Relaxed structures from a DFT study of these cases:
- HfCl4 adsorbed on a full inhibitor layer of hexanethiol (bound by HexSH → C6H13S* + ½ H2; 6.1 per nm²) on bare W(110)
- the reaction HfCl4 → HfCl3* + Cl* at a full inhibitor layer of hexanethiol (bound by HexSH → C6H13S* + ½ H2; 6.1 per nm²) on bare W(110)
- the reaction [C6H13S]* + HfCl4 → Cl* + [C6H13S]HfCl3 at a full inhibitor layer of hexanethiol (bound by HexSH → C6H13S* + ½ H2; 6.1 per nm²) on bare W(110)
- HfCl4 adsorbed on a full inhibitor layer of hexanethiol (bound by HexSH → C6H13S* + ½ H2; 6.1 per nm²), less one molecule per cell, on bare W(110)
- the reaction HfCl4 → HfCl3* + Cl* at a full inhibitor layer of hexanethiol (bound by HexSH → C6H13S* + ½ H2; 6.1 per nm²), less one molecule per cell, on bare W(110)
- the reaction [C6H13S]* + HfCl4 → Cl* + [C6H13S]HfCl3 at a full inhibitor layer of hexanethiol (bound by HexSH → C6H13S* + ½ H2; 6.1 per nm²), less one molecule per cell, on bare W(110)

They can include metastable forms and reference structures, such as a clean host or a free molecule. Learned potentials proposed many of the starting structures, and made any amorphous part.

A slab (C48Cl4H104HfS8W84), relaxed in r2SCAN+rVV10 with the first 42 atoms held:
249
Lattice="12.9382 0 0 -5.9863 11.47 0 0 0 35" pbc="T T F"
W 3.862 0.273 6
W 11.586 0.819 6
W 6.373 1.365 6
W 1.159 1.912 6
W 8.883 2.458 6
W 3.669 3.004 6
W -1.545 3.55 6
W 6.179 4.096 6
W 0.965 4.643 6
W 8.69 5.189 6
W 3.476 5.735 6
W -1.738 6.281 6
W 5.986 6.827 6
W 0.772 7.374 6
W 8.497 7.92 6
W 3.283 8.466 6
W -1.931 9.012 6
W 5.793 9.558 6
W 0.579 10.104 6
W -4.635 10.651 6
W 3.09 11.197 6
W 0 0 8.235
W 7.724 0.546 8.235
W 2.51 1.092 8.235
W 10.235 1.639 8.235
W 5.021 2.185 8.235
W -0.193 2.731 8.235
W 7.531 3.277 8.235
W 2.317 3.823 8.235
W 10.042 4.37 8.235
W 4.828 4.916 8.235
W -0.386 5.462 8.235
W 7.338 6.008 8.235
W 2.124 6.554 8.235
W -3.09 7.101 8.235
W 4.635 7.647 8.235
W -0.579 8.193 8.235
W 7.145 8.739 8.235
W 1.931 9.285 8.235
W -3.283 9.832 8.235
W 4.441 10.378 8.235
W -0.772 10.924 8.235
W 3.854 0.279 10.459
W 11.591 0.827 10.453
W 6.382 1.366 10.458
W 1.16 1.924 10.496
W 8.887 2.46 10.466
W 3.675 2.993 10.457
W -1.534 3.557 10.496
W 6.176 4.1 10.454
W 0.973 4.656 10.483
W 8.699 5.184 10.459
W 3.479 5.727 10.489
W -1.75 6.282 10.458
W 5.987 6.821 10.465
W 0.764 7.372 10.489
W 8.493 7.928 10.457
W 3.286 8.472 10.485
W -1.926 9.011 10.455
W 5.789 9.549 10.485
W 0.574 10.102 10.465
W -4.635 10.655 10.466
W 3.083 11.19 10.485
W 7.711 0.555 12.618
W 2.498 1.088 12.645
W 5.032 2.195 12.643
W -0.233 2.665 12.616
W 7.532 3.291 12.647
W 10.044 4.357 12.647
W 4.837 4.916 12.621
W 7.357 6.016 12.643
W 2.157 6.609 12.606
W -3.085 7.116 12.643
W -0.582 8.202 12.623
W 7.158 8.73 12.616
W -3.272 9.839 12.647
W 4.471 10.426 12.619
W -0.775 10.944 12.642
W 0.018 0.01 12.688
W 10.236 1.66 12.687
W 2.344 3.815 12.77
W -0.404 5.481 12.77
W 4.659 7.658 12.772
W 1.931 9.312 12.771
S 1.358 5.285 14.416
S 8.482 2.017 14.493
S 3.48 2.383 14.525
S -2.2 5.83 14.523
S 5.817 6.145 14.542
S 3.705 9.164 14.514
S 0.051 9.642 14.542
S -4.845 10.086 14.495
H 6.58 1.221 15.729
H 6.021 4.061 15.743
H 8.249 8.016 15.712
H 3.389 0.306 15.756
H 10.298 0.366 15.789
H 8.943 4.826 15.785
H -1.893 8.896 15.76
H 5.791 10.938 15.797
H 7.96 0.129 15.942
H 1.886 1.238 15.944
H 6.64 8.734 15.91
C 7.712 8.942 15.943
C 7.649 1.176 15.957
C 2.978 1.297 15.973
H 10.457 3.911 15.972
H 4.404 4.758 15.955
C 10.015 4.911 15.99
C 5.474 4.98 15.973
H -0.537 7.777 15.989
C -0.825 8.831 15.989
C 1.363 5.288 16.266
C 4.062 9.76 16.262
C 4.844 11.05 16.335
H 3.11 6.517 16.462
H 1.612 7.412 16.452
H 1.839 4.347 16.553
H 0.31 5.252 16.556
H 4.588 8.924 16.731
H 3.075 9.842 16.726
C 2.079 6.496 16.833
H -0.106 1.197 17.224
H 4.591 1.961 17.226
H 11.347 2.106 17.219
H 7.658 2.91 17.221
H 6.989 5.81 17.248
H -3.044 6.67 17.218
C -4.796 9.576 17.249
H -3.711 9.736 17.236
H -0.769 10.583 17.229
C 3.497 1.884 17.268
C 8.017 1.874 17.25
H 9.108 1.937 17.331
C 5.906 5.637 17.268
C -2.621 5.659 17.271
H 5.447 6.632 17.335
C -0.432 9.539 17.269
H 0.663 9.583 17.33
H -5.244 10.571 17.335
H 3.132 2.913 17.374
H -1.537 5.797 17.366
C 11.102 0.039 17.766
C 11.898 1.341 17.783
H 10.156 0.176 18.306
H 5.663 10.732 18.315
H 6.367 1.149 18.445
C 2.072 6.501 18.361
H 8.252 7.766 18.427
H 6.679 8.533 18.442
H 3.515 0.08 18.455
H 7.779 0.116 18.476
H 1.987 0.93 18.473
C 3.073 1.083 18.494
C 7.464 1.168 18.486
H 6 3.844 18.473
H 10.145 3.897 18.499
H 4.441 4.632 18.476
C 5.519 4.83 18.503
H 8.708 4.893 18.49
C 9.804 4.939 18.514
H 3.83 7.72 18.544
H -0.659 7.804 18.515
H 2.334 8.625 18.54
C 7.757 8.745 18.471
H -2.067 8.839 18.495
C -0.97 8.855 18.52
H 1.018 3.027 18.612
H -0.483 3.944 18.611
H 2.534 5.58 18.739
H 1.037 6.486 18.729
C 2.801 7.711 18.927
C 0.071 3.165 19.141
C -0.723 1.866 19.176
H -0.165 1.105 19.736
H 11.282 2.017 19.733
C 3.46 1.768 19.798
C 7.92 1.819 19.787
H 9.017 1.807 19.827
H 4.549 1.899 19.834
H 3.039 2.781 19.813
H 7.637 2.879 19.785
C 5.866 5.536 19.807
C -2.673 5.602 19.804
H -1.577 5.665 19.806
H 5.43 6.543 19.799
H -3.029 6.64 19.833
C -4.839 9.439 19.783
C -0.494 9.512 19.809
H 0.603 9.566 19.803
H -3.773 9.698 19.793
H -5.374 10.397 19.831
H -0.838 10.554 19.843
H 6.952 5.687 19.868
H 0.297 3.536 20.144
C 2.841 7.781 20.445
H 4.618 9.02 20.562
H 3.114 9.931 20.561
H 3.315 6.877 20.84
H 1.818 7.782 20.838
C 3.588 9.017 20.931
H 3.404 0.002 21.027
H 7.639 0.086 21.027
H 1.902 0.896 20.99
C 2.99 1.017 21.035
C 7.367 1.147 21.036
H 6.271 1.17 21.005
H 5.809 3.781 21.049
H 10.171 3.83 21.011
H 4.295 4.652 20.974
C 5.381 4.791 21.043
H -0.601 7.74 21.017
H 8.323 7.674 20.992
H 6.707 8.335 20.992
C 7.765 8.618 21.021
H 8.715 4.797 21.06
C 9.809 4.864 21.054
H -2.047 8.72 21.068
C -0.952 8.778 21.062
H 3.622 9.073 22.021
C 3.37 1.713 22.332
C 7.86 1.789 22.326
C -2.649 5.518 22.34
C 5.725 5.505 22.343
C -4.877 9.355 22.32
C -0.46 9.428 22.348
H 8.951 1.749 22.39
H 4.455 1.81 22.435
H 2.962 2.729 22.359
H 7.569 2.842 22.379
H -1.556 5.584 22.355
H 6.806 5.632 22.449
H -3.027 6.54 22.436
H 5.275 6.502 22.372
H 0.633 9.461 22.376
H -3.818 9.619 22.393
H 7.488 10.284 22.381
H -0.819 10.458 22.431
Cl 1.513 5.386 22.792
Cl -0.479 2.188 22.923
H 3 1.172 23.205
H 7.455 1.286 23.206
H 5.364 4.951 23.212
H 9.97 4.959 23.221
H 7.808 8.749 23.192
H -0.799 8.882 23.23
Hf 0.547 3.824 24.201
Cl 2.147 2.907 25.583
Cl -0.987 4.858 25.574

A slab (C48Cl4H104HfS8W84), relaxed in r2SCAN+rVV10 with the first 42 atoms held:
249
Lattice="12.9382 0 0 -5.9863 11.47 0 0 0 35" pbc="T T F"
W 3.862 0.273 6
W 11.586 0.819 6
W 6.373 1.365 6
W 1.159 1.912 6
W 8.883 2.458 6
W 3.669 3.004 6
W -1.545 3.55 6
W 6.179 4.096 6
W 0.965 4.643 6
W 8.69 5.189 6
W 3.476 5.735 6
W -1.738 6.281 6
W 5.986 6.827 6
W 0.772 7.374 6
W 8.497 7.92 6
W 3.283 8.466 6
W -1.931 9.012 6
W 5.793 9.558 6
W 0.579 10.104 6
W -4.635 10.651 6
W 3.09 11.197 6
W 0 0 8.235
W 7.724 0.546 8.235
W 2.51 1.092 8.235
W 10.235 1.639 8.235
W 5.021 2.185 8.235
W -0.193 2.731 8.235
W 7.531 3.277 8.235
W 2.317 3.823 8.235
W 10.042 4.37 8.235
W 4.828 4.916 8.235
W -0.386 5.462 8.235
W 7.338 6.008 8.235
W 2.124 6.554 8.235
W -3.09 7.101 8.235
W 4.635 7.647 8.235
W -0.579 8.193 8.235
W 7.145 8.739 8.235
W 1.931 9.285 8.235
W -3.283 9.832 8.235
W 4.441 10.378 8.235
W -0.772 10.924 8.235
W 3.854 0.279 10.459
W 11.591 0.827 10.453
W 6.382 1.366 10.458
W 1.16 1.924 10.496
W 8.887 2.46 10.465
W 3.676 2.994 10.456
W -1.535 3.557 10.496
W 6.176 4.1 10.454
W 0.973 4.656 10.482
W 8.699 5.184 10.459
W 3.478 5.727 10.489
W -1.75 6.282 10.457
W 5.986 6.821 10.465
W 0.764 7.372 10.489
W 8.493 7.929 10.458
W 3.286 8.472 10.486
W -1.926 9.011 10.454
W 5.79 9.549 10.485
W 0.574 10.101 10.465
W -4.635 10.655 10.465
W 3.083 11.189 10.485
W 7.711 0.555 12.617
W 2.497 1.088 12.646
W 5.033 2.195 12.642
W -0.233 2.665 12.615
W 7.532 3.29 12.646
W 10.043 4.356 12.647
W 4.837 4.916 12.621
W 7.357 6.015 12.642
W 2.158 6.609 12.604
W -3.086 7.117 12.642
W -0.582 8.202 12.622
W 7.159 8.731 12.617
W -3.272 9.838 12.647
W 4.471 10.426 12.617
W -0.775 10.944 12.642
W 0.018 0.01 12.688
W 10.236 1.659 12.688
W 2.344 3.814 12.769
W -0.407 5.481 12.77
W 4.661 7.656 12.771
W 1.928 9.312 12.77
S 1.355 5.282 14.41
S 8.485 2.018 14.492
S 3.484 2.388 14.523
S -2.198 5.833 14.522
S 5.818 6.144 14.542
S 3.704 9.162 14.51
S 0.05 9.641 14.541
S -4.843 10.091 14.493
H 6.58 1.216 15.721
H 6.032 4.065 15.749
H 8.255 8.023 15.712
H 3.389 0.318 15.763
H 10.295 0.358 15.791
H 8.952 4.809 15.778
H -1.892 8.887 15.758
H 5.787 10.93 15.793
H 7.958 0.119 15.928
C 7.65 1.167 15.949
H 6.646 8.741 15.915
C 7.718 8.949 15.943
H 1.889 1.257 15.951
C 2.981 1.311 15.976
H 10.475 3.908 15.965
H 4.414 4.759 15.966
C 10.023 4.903 15.985
C 5.484 4.984 15.978
H -0.535 7.768 15.98
C -0.824 8.822 15.985
C 1.354 5.278 16.259
C 4.059 9.752 16.261
C 4.842 11.042 16.334
H 1.825 4.334 16.544
H 0.301 5.246 16.546
H 3.106 6.5 16.457
H 1.611 7.399 16.453
H 4.586 8.914 16.728
H 3.072 9.832 16.725
C 2.076 6.481 16.83
H -0.107 1.193 17.218
C 8.019 1.857 17.246
H 4.601 1.978 17.221
H 11.343 2.098 17.218
H 7.663 2.894 17.222
H 7.002 5.826 17.241
H -3.056 6.658 17.217
C -4.784 9.587 17.245
H -3.699 9.746 17.228
H -0.766 10.567 17.234
C 3.507 1.902 17.267
H 9.109 1.916 17.328
C 5.92 5.647 17.268
C -2.625 5.65 17.27
H 5.456 6.64 17.335
C -0.43 9.523 17.269
H 0.664 9.565 17.332
H -5.232 10.583 17.33
H 3.143 2.931 17.373
H -1.542 5.797 17.37
C 11.104 0.03 17.764
C 11.897 1.334 17.779
H 10.161 0.164 18.308
H 5.67 10.725 18.31
H 6.366 1.135 18.438
C 2.068 6.475 18.358
H 8.265 7.781 18.431
H 6.694 8.551 18.448
H 3.534 0.103 18.461
H 7.771 0.092 18.462
H 2.003 0.946 18.479
C 3.088 1.104 18.498
C 7.463 1.146 18.478
H 6.032 3.859 18.478
H 10.149 3.883 18.491
H 4.469 4.639 18.491
C 5.546 4.842 18.508
H 8.704 4.866 18.477
C 9.799 4.922 18.507
H -0.66 7.783 18.508
H -2.069 8.816 18.488
C -0.972 8.834 18.516
C 7.772 8.761 18.472
H 1.015 3.026 18.608
H -0.487 3.939 18.611
H 3.826 7.693 18.556
H 2.33 8.598 18.552
H 2.531 5.552 18.729
H 1.033 6.457 18.724
C 2.796 7.681 18.934
C 0.069 3.16 19.138
C -0.722 1.859 19.173
H -0.162 1.099 19.731
H 11.283 2.007 19.73
C 3.475 1.795 19.798
C 7.925 1.786 19.781
H 9.022 1.762 19.823
H 4.563 1.931 19.832
H 3.049 2.808 19.81
H 7.654 2.85 19.784
C -2.69 5.586 19.802
C 5.901 5.553 19.808
H -1.595 5.663 19.808
H -3.06 6.619 19.832
H 5.45 6.554 19.806
C -4.818 9.461 19.779
C -0.5 9.488 19.808
H 0.596 9.539 19.807
H -3.75 9.71 19.788
H -5.344 10.424 19.82
H -0.843 10.53 19.843
H 6.985 5.72 19.854
H 0.295 3.53 20.142
C 2.827 7.737 20.453
H 4.598 8.978 20.599
H 3.091 9.884 20.6
H 3.3 6.828 20.841
H 1.802 7.73 20.839
H 3.418 0.031 21.028
H 7.618 0.051 21.011
H 1.918 0.929 20.997
C 3.008 1.047 21.038
C 7.362 1.116 21.027
H 6.267 1.155 20.996
H 5.886 3.797 21.05
H 10.176 3.811 21.007
H 4.359 4.646 20.996
H 8.702 4.751 21.044
C 9.795 4.838 21.047
H -0.614 7.714 21.014
H 8.321 7.7 20.998
H 6.715 8.383 20.997
C 7.777 8.652 21.022
C 3.566 8.967 20.961
C 5.444 4.801 21.05
H -2.059 8.694 21.06
C -0.964 8.752 21.059
H 3.592 9.009 22.052
C 3.396 1.742 22.334
C 7.866 1.742 22.32
C -2.686 5.499 22.338
C 5.793 5.52 22.346
C -4.853 9.391 22.317
C -0.478 9.402 22.347
H 8.956 1.683 22.384
H 4.481 1.837 22.43
H 2.988 2.759 22.364
H 7.592 2.799 22.381
H -1.594 5.583 22.364
H 6.873 5.667 22.436
H -3.083 6.514 22.431
H 5.325 6.508 22.382
H 0.614 9.431 22.382
H -3.79 9.636 22.39
H 7.53 10.332 22.372
H -0.835 10.433 22.428
Cl 1.481 5.429 22.819
Cl -0.463 2.202 22.915
H 3.029 1.201 23.208
H 7.452 1.24 23.197
H 9.934 4.934 23.215
H 5.457 4.959 23.22
H 7.82 8.795 23.193
H -0.825 8.857 23.227
Hf 0.53 3.842 24.21
Cl 2.14 2.939 25.589
Cl -1.028 4.844 25.579

A slab (C48H104S8W84), relaxed in r2SCAN+rVV10 with the first 42 atoms held:
244
Lattice="12.9382 0 0 -5.9863 11.47 0 0 0 30" pbc="T T F"
W 3.862 0.273 6
W 11.586 0.819 6
W 6.373 1.365 6
W 1.159 1.912 6
W 8.883 2.458 6
W 3.669 3.004 6
W -1.545 3.55 6
W 6.179 4.096 6
W 0.965 4.643 6
W 8.69 5.189 6
W 3.476 5.735 6
W -1.738 6.281 6
W 5.986 6.827 6
W 0.772 7.374 6
W 8.497 7.92 6
W 3.283 8.466 6
W -1.931 9.012 6
W 5.793 9.558 6
W 0.579 10.104 6
W -4.635 10.651 6
W 3.09 11.197 6
W 0 0 8.235
W 7.724 0.546 8.235
W 2.51 1.092 8.235
W 10.235 1.639 8.235
W 5.021 2.185 8.235
W -0.193 2.731 8.235
W 7.531 3.277 8.235
W 2.317 3.823 8.235
W 10.042 4.37 8.235
W 4.828 4.916 8.235
W -0.386 5.462 8.235
W 7.338 6.008 8.235
W 2.124 6.554 8.235
W -3.09 7.101 8.235
W 4.635 7.647 8.235
W -0.579 8.193 8.235
W 7.145 8.739 8.235
W 1.931 9.285 8.235
W -3.283 9.832 8.235
W 4.441 10.378 8.235
W -0.772 10.924 8.235
W 3.854 0.278 10.459
W 11.591 0.826 10.455
W 6.382 1.367 10.457
W 1.16 1.924 10.496
W 8.887 2.459 10.467
W 3.676 2.992 10.457
W -1.534 3.557 10.497
W 6.177 4.1 10.455
W 0.973 4.655 10.482
W 8.698 5.184 10.46
W 3.479 5.727 10.488
W -1.751 6.282 10.458
W 5.986 6.822 10.466
W 0.764 7.373 10.488
W 8.493 7.929 10.456
W 3.286 8.472 10.485
W -1.927 9.012 10.456
W 5.789 9.55 10.484
W 0.575 10.101 10.466
W -4.635 10.655 10.466
W 3.084 11.189 10.484
W 7.71 0.553 12.615
W 2.499 1.087 12.644
W 5.03 2.195 12.644
W -0.232 2.666 12.618
W 7.533 3.29 12.649
W 10.044 4.358 12.647
W 4.836 4.914 12.618
W 7.355 6.016 12.643
W 2.157 6.608 12.608
W -3.086 7.115 12.643
W -0.584 8.2 12.62
W 7.156 8.728 12.613
W 4.47 10.424 12.621
W -0.773 10.943 12.643
W 0.019 0.011 12.691
W 10.237 1.66 12.69
W -3.274 9.838 12.651
W 2.343 3.813 12.769
W -0.404 5.479 12.769
W 4.659 7.658 12.774
W 1.931 9.312 12.772
S 1.358 5.281 14.417
S 8.477 2.006 14.492
S 3.477 2.374 14.529
S -2.203 5.829 14.524
S 5.808 6.138 14.54
S 3.703 9.161 14.516
S 0.047 9.629 14.538
S -4.855 10.076 14.494
H 6.575 1.218 15.736
H 5.997 4.051 15.741
H 8.229 8.003 15.708
H 3.388 0.293 15.756
H 10.284 0.348 15.799
H 8.937 4.847 15.797
H -1.892 8.896 15.775
H 5.776 10.921 15.809
H 1.884 1.222 15.945
H 4.384 4.756 15.948
H 6.623 8.725 15.904
C 7.695 8.93 15.938
H 7.955 0.126 15.954
C 7.645 1.173 15.961
C 2.975 1.282 15.975
H 10.442 3.917 15.984
C 10.01 4.921 15.998
C 5.455 4.973 15.969
H -0.536 7.775 16.001
C -0.822 8.83 15.996
C 1.356 5.263 16.266
C 4.047 9.745 16.273
C 4.83 11.035 16.347
H 1.839 4.323 16.542
H 3.095 6.499 16.497
H 1.591 7.386 16.482
H 0.303 5.213 16.551
H 4.571 8.907 16.741
H 3.057 9.825 16.732
C 2.06 6.468 16.854
H -0.119 1.186 17.221
H 4.588 1.944 17.227
C 8.019 1.881 17.246
H 11.335 2.098 17.22
H 7.663 2.918 17.209
H 6.971 5.806 17.238
H -3.023 6.692 17.21
C -4.812 9.562 17.245
H -3.727 9.718 17.233
H -0.738 10.595 17.213
C 3.494 1.869 17.27
H 9.111 1.943 17.321
C 5.888 5.629 17.264
C -2.613 5.677 17.273
H 5.427 6.623 17.333
C -0.416 9.547 17.267
H 0.68 9.576 17.327
H -5.256 10.56 17.33
H 3.132 2.9 17.374
H -1.527 5.803 17.362
C 11.09 0.032 17.775
C 11.887 1.333 17.783
H 10.145 0.172 18.316
H 5.652 10.728 18.328
C 2.029 6.443 18.381
H 8.226 7.752 18.421
H 6.656 8.525 18.432
H 3.509 0.069 18.463
H 7.776 0.132 18.482
H 1.985 0.925 18.486
C 3.072 1.074 18.502
H 6.374 1.179 18.458
C 7.471 1.188 18.49
H 5.998 3.838 18.468
H 10.138 3.933 18.527
H 4.436 4.622 18.487
C 5.514 4.822 18.502
H 8.71 4.943 18.503
C 9.807 4.979 18.526
H -0.666 7.835 18.543
C 7.734 8.732 18.465
H -2.06 8.888 18.502
C -0.963 8.89 18.529
H 1.009 3.023 18.599
H -0.491 3.94 18.612
H 3.788 7.65 18.63
H 2.296 8.561 18.617
H 2.483 5.512 18.745
H 0.988 6.424 18.729
C 2.752 7.635 18.99
C 0.066 3.159 19.135
C -0.728 1.86 19.174
H -0.167 1.098 19.729
H 11.279 2.012 19.732
C 3.469 1.763 19.801
C 7.946 1.838 19.783
H 9.043 1.816 19.813
H 4.559 1.893 19.827
H 3.051 2.778 19.812
H 7.673 2.902 19.782
C 5.876 5.532 19.799
C -2.664 5.659 19.807
H -1.567 5.702 19.812
H 6.959 5.71 19.832
H 5.415 6.528 19.806
H -3.001 6.703 19.812
C -4.864 9.423 19.779
C -0.481 9.565 19.807
H 0.616 9.584 19.813
H -3.796 9.676 19.794
H -5.394 10.383 19.827
H -0.793 10.618 19.81
H 0.3 3.528 20.137
C 2.753 7.659 20.512
H 4.53 8.886 20.711
H 3.028 9.801 20.703
H 3.213 6.74 20.891
H 1.719 7.656 20.877
H 3.421 0.006 21.039
H 7.654 0.108 21.021
H 1.921 0.902 21.014
C 3.01 1.022 21.049
H 6.301 1.21 21.017
C 7.397 1.172 21.037
H 5.901 3.777 21.042
H 4.363 4.602 21.005
C 5.445 4.774 21.047
H 8.278 7.649 20.977
H 6.669 8.322 20.971
C 7.728 8.597 21.01
H 10.142 3.916 21.053
H 8.702 4.906 21.064
C 9.798 4.957 21.071
H -0.672 7.826 21.052
H -2.073 8.867 21.071
C -0.977 8.879 21.072
C 3.492 8.875 21.056
H 3.5 8.898 22.148
C 3.407 1.727 22.339
C 7.911 1.803 22.324
C 5.801 5.501 22.336
C -2.665 5.635 22.348
C 8.02 9.32 22.318
C -0.468 9.539 22.346
H 9.001 1.74 22.38
H 4.493 1.837 22.411
H 2.975 2.73 22.386
H 7.642 2.861 22.38
H -1.573 5.656 22.396
H 6.88 5.663 22.412
H 5.322 6.483 22.376
H -3.014 6.67 22.399
H 0.625 9.523 22.383
H -3.859 9.577 22.401
H 7.452 10.252 22.382
H -0.781 10.585 22.4
H 3.069 1.175 23.218
H 7.502 1.306 23.206
H 5.485 4.938 23.217
H 9.91 5.116 23.237
H 7.756 8.707 23.182
H -0.841 9.031 23.239

A slab (C48Cl4H104HfS8W84), relaxed in r2SCAN+rVV10 with the first 42 atoms held:
249
Lattice="12.9382 0 0 -5.9863 11.47 0 0 0 35" pbc="T T F"
W 3.862 0.273 6
W 11.586 0.819 6
W 6.373 1.365 6
W 1.159 1.912 6
W 8.883 2.458 6
W 3.669 3.004 6
W -1.545 3.55 6
W 6.179 4.096 6
W 0.965 4.643 6
W 8.69 5.189 6
W 3.476 5.735 6
W -1.738 6.281 6
W 5.986 6.827 6
W 0.772 7.374 6
W 8.497 7.92 6
W 3.283 8.466 6
W -1.931 9.012 6
W 5.793 9.558 6
W 0.579 10.104 6
W -4.635 10.651 6
W 3.09 11.197 6
W 0 0 8.235
W 7.724 0.546 8.235
W 2.51 1.092 8.235
W 10.235 1.639 8.235
W 5.021 2.185 8.235
W -0.193 2.731 8.235
W 7.531 3.277 8.235
W 2.317 3.823 8.235
W 10.042 4.37 8.235
W 4.828 4.916 8.235
W -0.386 5.462 8.235
W 7.338 6.008 8.235
W 2.124 6.554 8.235
W -3.09 7.101 8.235
W 4.635 7.647 8.235
W -0.579 8.193 8.235
W 7.145 8.739 8.235
W 1.931 9.285 8.235
W -3.283 9.832 8.235
W 4.441 10.378 8.235
W -0.772 10.924 8.235
W 3.694 2.994 10.442
W 3.853 0.273 10.46
W 11.58 0.829 10.472
W 6.377 1.363 10.46
W 1.156 1.92 10.471
W 8.877 2.46 10.454
W -1.534 3.557 10.495
W 6.175 4.104 10.454
W 0.978 4.645 10.461
W 8.689 5.192 10.451
W 3.48 5.741 10.471
W -1.743 6.293 10.457
W 6.003 6.837 10.477
W 0.773 7.378 10.511
W 8.487 7.93 10.471
W 3.296 8.46 10.505
W -1.937 9.015 10.465
W 5.788 9.565 10.479
W 0.578 10.107 10.463
W -4.635 10.652 10.479
W 3.086 11.187 10.494
W -0.007 0.029 12.643
W 7.724 0.544 12.613
W 7.529 3.28 12.613
W 2.393 3.841 12.598
W 10.005 4.384 12.607
W 4.836 4.876 12.643
W -3.104 7.105 12.614
W -0.606 8.211 12.635
W -0.769 10.935 12.631
W 2.52 1.059 12.659
W 10.243 1.684 12.691
W 5.012 2.17 12.675
W -0.144 2.783 12.661
W -0.428 5.527 12.747
W 7.323 6.002 12.67
W 2.107 6.498 12.676
W 4.669 7.697 12.677
W 7.136 8.744 12.731
W -3.285 9.837 12.683
W 4.427 10.404 12.708
W 1.902 9.302 12.778
S 8.422 2.007 14.479
S 0.972 4.351 14.46
S -2.163 5.777 14.482
S 3.021 7.79 14.451
S 0.196 9.735 14.527
Cl 11.912 1.582 14.614
S 3.581 1.944 14.701
S 5.917 5.753 14.671
S -4.417 9.303 14.803
Hf 6.309 10.351 15.294
Cl 3.919 10.652 15.269
H 6.689 3.643 15.6
H 10.575 3.7 15.737
H -1.392 8.31 15.69
H -1.785 11.281 15.712
H 7.633 0.13 15.829
H -3.107 7.544 15.776
H 0.266 7.704 15.839
C -0.365 8.593 15.913
C 3.587 0.648 16.046
C 7.668 1.205 15.998
H 6.645 1.586 16.026
H 1.238 2.531 15.974
H 5.018 4.011 16.038
C 6.029 4.424 15.973
C 10.276 4.728 15.958
H 9.184 4.773 15.967
H 2.55 0.312 16.101
C 0.812 3.52 16.148
H 2.076 6.376 16.106
H 3.854 6.416 16.137
C 2.946 7.026 16.144
H 8.107 7.316 16.07
C -4.016 8.038 16.098
H -0.256 3.413 16.324
Cl 5.947 8.492 16.743
H 9.551 1.416 17.012
H 2.567 4.323 17.106
H -0.95 5.286 17.132
H 3.602 8.827 17.096
Cl -0.038 0.245 17.235
C 8.487 1.579 17.215
C -2.039 5.271 17.227
C -0.228 9.314 17.24
C 1.491 4.23 17.295
C 6.476 5.01 17.301
H 7.562 5.164 17.298
C 2.928 8 17.302
H 0.733 9.836 17.275
H -0.982 10.101 17.301
C 4.032 1.245 17.374
H 5.125 1.3 17.413
H 3.683 2.284 17.436
H 8.369 2.651 17.412
H 1.101 5.248 17.405
H 6.045 6.008 17.42
H -2.338 6.313 17.357
H 1.936 8.425 17.413
C -3.874 8.723 17.451
H -4.482 9.63 17.481
H -2.84 9.059 17.568
H 0.31 7.512 18.306
H 2.39 11.195 18.296
C 8.088 0.773 18.448
H 6.448 3.14 18.408
H 10.838 3.431 18.357
H 4.176 6.64 18.429
C -0.346 8.382 18.445
H 4.979 4.084 18.529
C 6.074 4.167 18.506
H 9.402 4.417 18.511
C 10.496 4.469 18.46
H -1.36 7.976 18.511
H -2.205 10.906 18.548
H 2.416 0.509 18.599
C 3.512 0.494 18.6
H 6.995 0.776 18.56
H 1.689 2.482 18.551
C 1.245 3.479 18.606
H 9.17 6.899 18.635
C 3.348 7.336 18.615
H 7.587 7.634 18.552
C 8.653 7.863 18.641
H 0.169 3.313 18.73
H 2.525 6.732 19.007
H 4.702 8.844 19.321
H 9.816 1.263 19.633
C 8.724 1.305 19.725
H 2.868 4.372 19.716
H -0.822 5.142 19.718
C 3.787 8.348 19.667
C 0.015 9.08 19.749
H 1.02 9.506 19.659
H 8.467 2.366 19.836
C 1.783 4.229 19.817
C 6.561 4.773 19.815
H 7.658 4.823 19.811
C -1.915 5.069 19.758
H 1.354 5.239 19.834
H 3.031 9.137 19.755
H 5.144 1.025 19.897
C 4.047 1.075 19.901
H 6.224 5.815 19.871
H -2.276 6.099 19.853
H -4.5 9.562 19.939
H -0.653 9.935 19.904
H 3.805 2.144 19.951
C -4.031 8.57 19.965
H -2.954 8.751 20.084
H 0.612 7.297 20.784
H 11.017 3.266 20.931
H 4.708 6.877 20.933
H 2.589 10.968 20.87
C 8.285 0.548 20.971
H 7.189 0.551 21.027
H 6.433 2.978 20.994
H 4.996 3.972 21.043
H 9.519 4.16 20.99
C 10.608 4.281 20.994
C 4.021 7.725 21.038
C -0.04 8.162 20.962
C 3.523 0.377 21.15
C 1.477 3.553 21.145
C 6.092 4.019 21.051
H 8.8 6.776 21.147
H 7.305 7.676 21.077
H -1.053 7.756 21.066
H -2.225 10.78 21.098
H 2.428 0.429 21.162
H 1.91 2.549 21.153
H 0.394 3.414 21.233
C 8.391 7.793 21.168
H 3.081 7.302 21.412
H 5.517 9.154 21.689
C 4.582 8.716 22.05
H 9.961 1.095 22.233
H 1.397 9.228 22.186
H 3.885 9.54 22.225
C 8.868 1.119 22.255
C 1.993 4.352 22.334
H 3.077 4.484 22.281
C -1.899 4.941 22.296
H -0.818 5.095 22.322
C 0.37 8.859 22.251
C 4.09 0.967 22.434
H 8.564 2.16 22.395
C 6.567 4.648 22.354
H 7.659 4.692 22.395
H 1.549 5.352 22.357
H -2.371 5.921 22.413
H 5.181 0.889 22.45
H 3.839 2.027 22.526
H 6.197 5.672 22.453
C -4.208 8.459 22.493
H -4.632 9.465 22.546
H -0.276 9.717 22.455
H -3.124 8.554 22.617
H 4.784 8.242 23.013
H 8.54 0.555 23.131
H 0.311 8.185 23.109
H 6.223 4.081 23.221
H -2.171 4.335 23.162
H 3.706 0.454 23.318
H 1.761 3.864 23.283
H 8.346 7.889 23.342
